Relaxed crystal structures

NaMnW2O8 (P-1), relaxed in r2SCAN:
{"group": "P-1", "cell": {"a": 9.85, "b": 5.824, "c": 4.933, "alpha": 91.34, "beta": 91.12, "gamma": 87.52}, "sites": [["Mn", "2i", 0.0023, 0.6612, 0.2438], ["Na", "2i", 0.4994, 0.6878, 0.2498], ["W", "2i", 0.244, 0.1885, 0.2577], ["W", "2i", 0.2325, 0.8316, 0.752], ["O", "2i", 0.3536, 0.3911, 0.3778], ["O", "2i", 0.3548, 0.635, 0.872], ["O", "2i", 0.1128, 0.6485, 0.563], ["O", "2i", 0.1047, 0.3845, 0.0876], ["O", "2i", 0.3331, 0.1018, 0.946], ["O", "2i", 0.3313, 0.9279, 0.4448], ["O", "2i", 0.1259, 0.1434, 0.5767], ["O", "2i", 0.1282, 0.8952, 0.0586]]}

YMnWO6 (Pna21), relaxed in r2SCAN:
{"group": "Pna2_1", "cell": {"a": 11.143, "b": 5.153, "c": 7.23}, "sites": [["Y", "4a", 0.0414, 0.4582, 0.25], ["Mn", "4a", 0.1368, 0.9651, 0.9971], ["W", "4a", 0.3522, 0.4612, 0.0069], ["O", "4a", 0.9622, 0.7532, 0.0435], ["O", "4a", 0.5231, 0.2672, 0.9611], ["O", "4a", 0.2102, 0.6212, 0.0615], ["O", "4a", 0.3007, 0.1395, 0.9314], ["O", "4a", 0.1443, 0.0716, 0.2513], ["O", "4a", 0.1192, 0.8387, 0.7515]]}

YFeWO6 (Pna21), relaxed in r2SCAN+U:
{"group": "Pna2_1", "cell": {"a": 10.998, "b": 5.171, "c": 7.35}, "sites": [["Y", "4a", 0.0436, 0.4561, 0.25], ["Fe", "4a", 0.1382, 0.9638, 0.993], ["W", "4a", 0.3545, 0.4513, 0.0062], ["O", "4a", 0.9702, 0.768, 0.0439], ["O", "4a", 0.5213, 0.2539, 0.96], ["O", "4a", 0.2125, 0.6098, 0.066], ["O", "4a", 0.2941, 0.1278, 0.9331], ["O", "4a", 0.1437, 0.0629, 0.2586], ["O", "4a", 0.118, 0.8254, 0.7459]]}

KMnW2O8 (P-1), relaxed in r2SCAN+U:
{"group": "P-1", "cell": {"a": 10.652, "b": 5.889, "c": 4.967, "alpha": 91.59, "beta": 91.24, "gamma": 88.02}, "sites": [["Mn", "2i", 0.003, 0.6622, 0.2443], ["K", "2i", 0.4998, 0.7137, 0.2538], ["W", "2i", 0.2237, 0.1917, 0.2586], ["W", "2i", 0.2164, 0.835, 0.7521], ["O", "2i", 0.3276, 0.3935, 0.3678], ["O", "2i", 0.3307, 0.6403, 0.8591], ["O", "2i", 0.1051, 0.6519, 0.5621], ["O", "2i", 0.0967, 0.3835, 0.0876], ["O", "2i", 0.3085, 0.0979, 0.9534], ["O", "2i", 0.307, 0.9398, 0.4522], ["O", "2i", 0.1168, 0.1453, 0.5769], ["O", "2i", 0.1198, 0.8945, 0.0585]]}

KMnW2O8 (P-1), relaxed in r2SCAN:
{"group": "P-1", "cell": {"a": 10.633, "b": 5.892, "c": 4.955, "alpha": 91.52, "beta": 91.14, "gamma": 87.89}, "sites": [["Mn", "2i", 0.0033, 0.6617, 0.2429], ["K", "2i", 0.4998, 0.7146, 0.2539], ["W", "2i", 0.224, 0.1929, 0.2597], ["W", "2i", 0.2152, 0.8349, 0.752], ["O", "2i", 0.3272, 0.3953, 0.368], ["O", "2i", 0.3305, 0.6414, 0.8591], ["O", "2i", 0.1052, 0.6528, 0.5601], ["O", "2i", 0.096, 0.3838, 0.0878], ["O", "2i", 0.3079, 0.0987, 0.9544], ["O", "2i", 0.3071, 0.9415, 0.4532], ["O", "2i", 0.116, 0.1471, 0.579], ["O", "2i", 0.119, 0.8928, 0.0594]]}

KMnW2O8 (C2/c), relaxed in r2SCAN:
{"group": "C2/c", "cell": {"a": 10.063, "b": 5.556, "c": 14.261, "beta": 86.06}, "sites": [["Mn", "4a", 0, 0, 0], ["K", "4e", 0, -0.0567, 0.25], ["W", "8f", 0.3363, -0.0226, 0.1192], ["O", "8f", 0.3302, 0.0341, 0.2393], ["O", "8f", 0.1718, -0.0343, 0.0839], ["O", "8f", 0.428, 0.2178, 0.0612], ["O", "8f", 0.4195, 0.691, 0.0982]]}

KMnW2O8 (P-1), relaxed in r2SCAN:
{"group": "P-1", "cell": {"a": 11.148, "b": 5.84, "c": 4.97, "alpha": 91.43, "beta": 79.28, "gamma": 103.32}, "sites": [["Mn", "2i", 0.0027, 0.6633, 0.2423], ["K", "1d", 0.5, 0, 0], ["K", "1h", 0.5, 0.5, 0.5], ["W", "2i", 0.2239, 0.305, 0.1602], ["W", "2i", 0.2151, 0.9384, 0.6572], ["O", "2i", 0.3274, 0.5609, 0.2175], ["O", "2i", 0.3285, 0.7956, 0.71], ["O", "2i", 0.104, 0.7034, 0.514], ["O", "2i", 0.0961, 0.4312, 0.0442], ["O", "2i", 0.309, 0.2471, 0.821], ["O", "2i", 0.3073, 0.0944, 0.3206], ["O", "2i", 0.117, 0.2059, 0.5273], ["O", "2i", 0.1193, 0.9504, 1.0068]]}

KMnW2O8 (P-1), relaxed in r2SCAN+U:
{"group": "P-1", "cell": {"a": 4.933, "b": 7.835, "c": 10.147, "alpha": 77.5, "beta": 78.06, "gamma": 86.95}, "sites": [["K", "2i", 0.2266, 0.4715, 0.2393], ["Mn", "2i", 0.0003, 0.9198, 0.264], ["W", "2i", 0.2656, 0.1446, 0.9726], ["W", "2i", 0.2722, 0.8536, 0.5204], ["O", "2i", 0.0702, 0.0868, 0.3702], ["O", "2i", 0.0705, 0.9153, 0.8972], ["O", "2i", 0.1256, 0.2491, 0.8206], ["O", "2i", 0.1395, 0.7503, 0.4017], ["O", "2i", 0.3672, 0.6734, 0.6325], ["O", "2i", 0.3702, 0.3252, 0.0188], ["O", "2i", 0.3878, 0.0606, 0.5951], ["O", "2i", 0.3936, 0.9409, 0.1169]]}

NaMnW2O8 (P-1), relaxed in r2SCAN:
{"group": "P-1", "cell": {"a": 7.276, "b": 7.89, "c": 4.953, "alpha": 91.72, "beta": 91.27, "gamma": 101.25}, "sites": [["Mn", "2i", 0.6701, 0.3338, 0.2514], ["Na", "2i", 0.1523, 0.861, 0.2337], ["W", "2i", 0.1695, 0.3533, 0.2392], ["W", "2i", 0.3402, 0.1661, 0.7392], ["O", "2i", 0.3042, 0.4238, 0.9331], ["O", "2i", 0.4326, 0.3033, 0.4173], ["O", "2i", 0.2129, 0.5582, 0.4254], ["O", "2i", 0.5648, 0.2141, 0.9267], ["O", "2i", 0.8131, 0.8787, 0.9679], ["O", "2i", 0.8869, 0.794, 0.4655], ["O", "2i", 0.6738, 0.0475, 0.3781], ["O", "2i", 0.0712, 0.6674, 0.871]]}

NaMnW2O8 (P-1), relaxed in r2SCAN:
{"group": "P-1", "cell": {"a": 4.9, "b": 7.119, "c": 10.024, "alpha": 80.9, "beta": 78.81, "gamma": 81.85}, "sites": [["Na", "2i", 0.1905, 0.4466, 0.2676], ["Mn", "2i", 0.0138, 0.91, 0.2578], ["W", "2i", 0.2398, 0.1595, 0.9834], ["W", "2i", 0.2976, 0.8391, 0.5136], ["O", "2i", 0.0557, 0.096, 0.3735], ["O", "2i", 0.0886, 0.9124, 0.8915], ["O", "2i", 0.0829, 0.2788, 0.8355], ["O", "2i", 0.1739, 0.7241, 0.3895], ["O", "2i", 0.4301, 0.6474, 0.6187], ["O", "2i", 0.3046, 0.3473, 0.056], ["O", "2i", 0.3787, 0.0685, 0.5991], ["O", "2i", 0.4025, 0.9281, 0.1122]]}
